Relaxed surfaces of Zr5TaC6 (C2/m)

Miller indices refer to the conventional cell with roughly a = 5.7 Å, b = 9.9 Å, c = 5.7 Å, beta = 109.5°. A slab's termination, or an adsorbate's site, needn't be the most stable one. Unless it was free, the lattice is the bulk crystal's, which may come from another functional.

A (111) slab (18 C, 3 Ta and 15 Zr atoms), relaxed in r2SCAN:
36
Lattice="5.712 0 0 1.9034 8.5158 0 0 0 23.4421" pbc="T T F"
Zr 2.035 0.888 7.644
C 1.097 3.049 7.62
Zr 5.835 5.185 7.679
C 4.981 7.334 7.666
C 3.762 1.607 8.628
C 1.814 5.993 8.634
Zr 2.813 3.803 8.683
Ta 6.543 8.045 8.795
C 0.909 0.407 9.5
Zr 5.683 2.527 9.529
C 4.755 4.68 9.578
Zr 3.746 6.798 9.553
Zr 2.855 1.296 10.738
C 1.978 3.437 10.702
Zr 6.672 5.52 10.741
C 5.733 7.677 10.656
Zr 0 0 11.721
C 4.731 2.178 11.721
Ta 3.808 4.258 11.721
C 2.884 6.338 11.721
Zr 0.943 2.995 12.701
C 5.637 5.079 12.74
Zr 4.76 7.22 12.704
C 1.882 0.839 12.786
Zr 3.869 1.718 13.889
C 2.86 3.836 13.864
Zr 1.932 5.989 13.913
C 6.706 8.109 13.942
Ta 1.072 0.47 14.647
C 5.802 2.523 14.809
Zr 4.803 4.712 14.759
C 3.853 6.909 14.814
C 2.634 1.181 15.776
Zr 1.781 3.331 15.763
C 6.519 5.467 15.822
Zr 5.581 7.628 15.798

A (111) slab with OH added as an adsorbate (18 C, 1 H, 1 O, 3 Ta and 15 Zr atoms), relaxed in r2SCAN with the first 20 atoms held:
38
Lattice="5.712 0 0 1.9034 8.5158 0 0 0 23.4421" pbc="T T F"
Zr 2.035 0.888 6.394
C 1.097 3.049 6.37
Zr 5.835 5.185 6.429
C 4.981 7.334 6.416
C 3.762 1.607 7.378
Zr 2.813 3.803 7.433
C 1.814 5.993 7.384
Ta 6.543 8.045 7.545
C 0.909 0.407 8.25
Zr 5.683 2.527 8.279
C 4.755 4.68 8.328
Zr 3.746 6.798 8.303
C 5.733 7.677 9.406
Zr 2.855 1.296 9.488
C 1.978 3.437 9.452
Zr 6.672 5.52 9.491
Zr 0 0 10.471
C 4.731 2.178 10.471
Ta 3.808 4.258 10.471
C 2.884 6.338 10.471
C 1.877 0.844 11.526
Zr 0.929 3.008 11.472
C 5.628 5.072 11.467
Zr 4.752 7.195 11.466
Zr 3.879 1.71 12.61
C 2.873 3.839 12.567
Zr 1.913 5.994 12.646
C 6.7 8.107 12.658
Ta 1.067 0.5 13.393
C 5.802 2.515 13.553
C 3.849 6.928 13.568
Zr 4.78 4.654 13.701
C 2.66 1.195 14.478
Zr 1.923 3.353 14.537
C 6.548 5.545 14.536
Zr 5.59 7.642 14.525
O 3.583 4.291 15.552
H 3.367 5.15 15.932

A (111) slab with OH added as an adsorbate (18 C, 1 H, 1 O, 3 Ta and 15 Zr atoms), relaxed in r2SCAN with the first 20 atoms held:
38
Lattice="5.712 0 0 1.9034 8.5158 0 0 0 23.4421" pbc="T T F"
Zr 2.035 0.888 6.394
C 1.097 3.049 6.37
Zr 5.835 5.185 6.429
C 4.981 7.334 6.416
C 3.762 1.607 7.378
Zr 2.813 3.803 7.433
C 1.814 5.993 7.384
Ta 6.543 8.045 7.545
C 0.909 0.407 8.25
Zr 5.683 2.527 8.279
C 4.755 4.68 8.328
Zr 3.746 6.798 8.303
C 5.733 7.677 9.406
Zr 2.855 1.296 9.488
C 1.978 3.437 9.452
Zr 6.672 5.52 9.491
Zr 0 0 10.471
C 4.731 2.178 10.471
Ta 3.808 4.258 10.471
C 2.884 6.338 10.471
C 1.868 0.829 11.521
Zr 0.938 2.969 11.463
C 5.634 5.083 11.483
Zr 4.746 7.242 11.479
Zr 3.849 1.729 12.616
C 2.867 3.834 12.589
Zr 1.942 5.97 12.621
C 6.698 8.106 12.614
Zr 4.804 4.755 13.519
Ta 1.052 0.414 13.559
C 5.801 2.542 13.559
C 3.859 6.901 13.567
C 2.697 1.208 14.486
Zr 1.784 3.341 14.5
C 6.568 5.453 14.538
Zr 5.746 7.705 14.553
O 1.889 8.408 15.433
H 2.414 7.695 15.811

A (111) slab with OH added as an adsorbate (18 C, 1 H, 1 O, 3 Ta and 15 Zr atoms), relaxed in r2SCAN with the first 20 atoms held:
38
Lattice="5.712 0 0 1.9034 8.5158 0 0 0 23.4421" pbc="T T F"
Zr 2.035 0.888 6.394
C 1.097 3.049 6.37
Zr 5.835 5.185 6.429
C 4.981 7.334 6.416
C 3.762 1.607 7.378
Zr 2.813 3.803 7.433
C 1.814 5.993 7.384
Ta 6.543 8.045 7.545
C 0.909 0.407 8.25
Zr 5.683 2.527 8.279
C 4.755 4.68 8.328
Zr 3.746 6.798 8.303
C 5.733 7.677 9.406
Zr 2.855 1.296 9.488
C 1.978 3.437 9.452
Zr 6.672 5.52 9.491
Zr 0 0 10.471
C 4.731 2.178 10.471
Ta 3.808 4.258 10.471
C 2.884 6.338 10.471
C 1.877 0.846 11.53
Zr 0.927 3.008 11.472
C 5.627 5.07 11.463
Zr 4.752 7.199 11.465
Zr 3.878 1.703 12.616
C 2.873 3.843 12.565
Zr 1.916 5.995 12.64
C 6.699 8.101 12.663
Ta 1.067 0.512 13.402
C 5.806 2.5 13.555
C 3.852 6.915 13.563
Zr 4.77 4.663 13.688
C 2.673 1.168 14.489
Zr 1.914 3.392 14.53
C 6.567 5.494 14.523
Zr 5.58 7.635 14.53
O 3.694 4.051 15.554
H 4.221 3.36 15.967
